Relaxed crystal structures

TiMoAs2 (P-3m1), relaxed in r2SCAN:
{"group": "P-3m1", "cell": {"a": 3.356, "c": 6.753}, "sites": [["Ti", "1a", 0, 0, 0], ["Mo", "1b", 0, 0, 0.5], ["As", "2d", "1/3", "2/3", 0.2508]]}

TiCrAs2 (Pmma), relaxed in r2SCAN:
{"group": "Pmma", "cell": {"a": 6.074, "b": 3.644, "c": 6.273}, "sites": [["Ti", "2a", 0, 0, 0], ["Cr", "2d", 0, 0.5, 0.5], ["As", "2e", 0.25, 0, 0.339], ["As", "2f", 0.25, 0.5, 0.8307]]}
